Relaxed structures from a DFT study of one Pd atom on free-standing pristine monolayer 1T-HfSe2

They can include metastable forms and reference structures, such as a clean host or a free molecule. Learned potentials proposed many of the starting structures, and made any amorphous part.

A slab (Hf16PdSe32), relaxed in r2SCAN+rVV10:
49
Lattice="15.019 0 0 -7.5095 13.0068 0 0 0 17" pbc="T T F"
Se 4.689 2.71 6.614
Se 8.449 2.707 6.612
Se 6.57 5.966 6.612
Se 0.868 2.694 6.745
Se 12.273 2.697 6.745
Se -0.938 5.965 6.722
Se 2.78 5.981 6.684
Se 10.357 5.981 6.682
Se -2.816 9.211 6.721
Se 0.937 9.215 6.723
Se 4.669 9.281 6.743
Se 8.469 9.285 6.746
Se -4.74 12.415 6.742
Se -0.941 12.427 6.682
Se 2.866 12.413 6.744
Se 6.569 12.465 6.827
Hf 2.828 1.636 8.156
Hf 6.569 1.617 8.189
Hf 10.297 1.637 8.151
Hf 4.676 4.875 8.189
Hf 8.455 4.889 8.189
Hf 6.562 8.099 8.151
Hf 0.939 4.884 8.272
Hf 12.193 4.873 8.272
Hf -0.945 8.129 8.28
Hf 2.82 8.131 8.272
Hf 10.321 8.131 8.27
Hf -2.82 11.392 8.27
Hf 0.932 11.382 8.271
Hf 14.081 1.606 8.427
Hf 4.713 11.399 8.431
Hf 8.421 11.39 8.427
Se 6.569 3.794 9.724
Se 4.717 0.575 9.765
Se 8.425 0.58 9.764
Se 2.858 3.8 9.766
Se 10.283 3.798 9.764
Se -2.82 7.047 9.831
Se 0.941 7.042 9.832
Se 4.713 7.01 9.764
Se 8.428 7.007 9.764
Se -0.938 10.304 9.83
Se 1.14 0.661 9.925
Se 12 0.657 9.923
Se -0.941 3.829 9.876
Se 6.572 10.068 9.923
Se -4.664 10.28 9.874
Se 2.784 10.279 9.875
Pd 6.572 12.468 10.388

A slab (Hf16PdSe32), relaxed in r2SCAN+rVV10:
49
Lattice="15.019 0 0 -7.5095 13.0068 0 0 0 17" pbc="T T F"
Se 0.937 2.702 6.449
Se 4.692 2.715 6.442
Se 8.446 2.71 6.439
Se 12.202 2.716 6.442
Se -0.936 5.966 6.431
Se 2.811 5.963 6.431
Se 6.568 5.961 6.442
Se 10.325 5.96 6.442
Se 0.938 9.213 6.43
Se 4.699 9.217 6.449
Se -0.939 12.464 6.443
Se 2.813 12.467 6.441
Se -2.825 9.218 6.45
Se 8.447 9.225 6.493
Se -4.702 12.462 6.493
Se 6.578 12.461 6.492
Hf -0.95 1.649 8.009
Hf 2.82 1.642 8.011
Hf 6.571 1.63 7.999
Hf 10.32 1.624 7.998
Hf 0.936 4.89 7.99
Hf 4.684 4.875 7.992
Hf 8.446 4.881 7.999
Hf 12.201 4.877 7.992
Hf -4.685 8.116 8.01
Hf -0.94 8.126 7.991
Hf 2.812 8.132 7.99
Hf 6.556 8.109 8.011
Hf -2.8 11.387 8.013
Hf 0.933 11.374 7.99
Hf 4.673 11.387 8.01
Hf 8.444 11.38 8.028
Se 0.937 7.045 9.549
Se 4.694 0.544 9.563
Se 8.448 0.546 9.55
Se 12.198 0.544 9.561
Se 0.937 0.712 9.614
Se -0.947 3.821 9.556
Se 2.822 3.823 9.557
Se 6.571 3.792 9.551
Se 10.323 3.795 9.551
Se -2.797 7.029 9.556
Se 4.673 7.029 9.555
Se 8.447 7.041 9.562
Se -4.553 10.214 9.614
Se 6.428 10.217 9.611
Se -0.912 10.291 9.557
Se 2.788 10.29 9.555
Pd -6.572 11.385 10.57

A slab (Hf16PdSe32), relaxed in r2SCAN+rVV10:
49
Lattice="15.019 0 0 -7.5095 13.0068 0 0 0 17" pbc="T T F"
Se 6.567 5.917 6.612
Se 10.326 5.918 6.615
Se 8.447 9.172 6.615
Se 4.643 2.611 6.744
Se 8.448 2.629 6.683
Se 12.248 2.612 6.746
Se -0.873 5.902 6.742
Se 2.743 5.904 6.744
Se -2.785 9.189 6.683
Se 0.937 9.17 6.722
Se 4.66 9.19 6.683
Se -0.94 12.421 6.722
Se 2.811 12.42 6.722
Se -4.675 12.488 6.742
Se 6.546 12.489 6.745
Se 0.938 2.667 6.824
Hf 4.72 4.852 8.147
Hf 8.451 4.822 8.191
Hf 12.185 4.851 8.153
Hf 6.561 8.097 8.192
Hf 10.332 8.092 8.192
Hf 8.452 11.317 8.154
Hf 6.566 1.588 8.272
Hf 10.322 1.59 8.273
Hf -0.944 8.088 8.271
Hf 2.816 8.082 8.272
Hf -2.818 11.334 8.271
Hf 0.942 11.342 8.279
Hf 4.696 11.332 8.273
Hf 2.791 1.597 8.428
Hf 14.096 1.593 8.426
Hf 0.937 4.806 8.428
Se 8.447 7.003 9.727
Se 8.445 0.501 9.832
Se 6.59 3.787 9.763
Se 10.298 3.784 9.767
Se -2.859 7.003 9.765
Se 4.734 7.001 9.763
Se -4.714 10.217 9.765
Se 6.585 10.214 9.767
Se -0.947 10.25 9.831
Se 2.816 10.252 9.832
Se 0.937 0.265 9.923
Se 4.723 0.482 9.874
Se 12.171 0.482 9.875
Se -1.142 3.868 9.923
Se 3.012 3.865 9.92
Se 0.937 7.038 9.874
Pd 0.933 2.664 10.388

A slab (Hf16PdSe32), relaxed in r2SCAN+rVV10:
49
Lattice="15.019 0 0 -7.5095 13.0068 0 0 0 17" pbc="T T F"
Se 8.383 2.717 6.61
Se 12.141 2.719 6.613
Se 10.262 5.973 6.612
Se 0.943 2.704 6.74
Se 4.557 2.705 6.742
Se -0.969 5.99 6.682
Se 2.752 5.973 6.72
Se 6.475 5.99 6.68
Se 0.875 9.222 6.72
Se 4.627 9.22 6.719
Se -2.859 9.29 6.741
Se 8.361 9.292 6.744
Se -1.052 12.42 6.742
Se 2.753 12.436 6.681
Se 6.555 12.421 6.742
Se -4.757 12.474 6.823
Hf 6.535 1.648 8.145
Hf 10.265 1.625 8.19
Hf 14.001 1.648 8.151
Hf 8.374 4.897 8.19
Hf 12.148 4.889 8.189
Hf 10.267 8.114 8.151
Hf 0.87 4.887 8.27
Hf 4.634 4.882 8.268
Hf -1.006 8.136 8.27
Hf 2.756 8.138 8.277
Hf 6.511 8.137 8.27
Hf 0.873 11.393 8.269
Hf 4.626 11.398 8.268
Hf 2.753 1.609 8.426
Hf -2.905 11.405 8.428
Hf 8.403 11.401 8.426
Se 10.262 3.803 9.725
Se 8.404 0.588 9.761
Se 12.114 0.584 9.764
Se -1.044 3.805 9.764
Se 6.548 3.804 9.761
Se -2.901 7.018 9.763
Se 8.401 7.016 9.764
Se 0.87 7.052 9.829
Se 4.632 7.054 9.829
Se 2.752 10.311 9.828
Se 0.672 0.669 9.921
Se 4.828 0.666 9.918
Se 2.753 3.838 9.872
Se -4.757 10.075 9.921
Se -0.971 10.289 9.872
Se 6.477 10.288 9.873
Pd -4.762 12.474 10.39
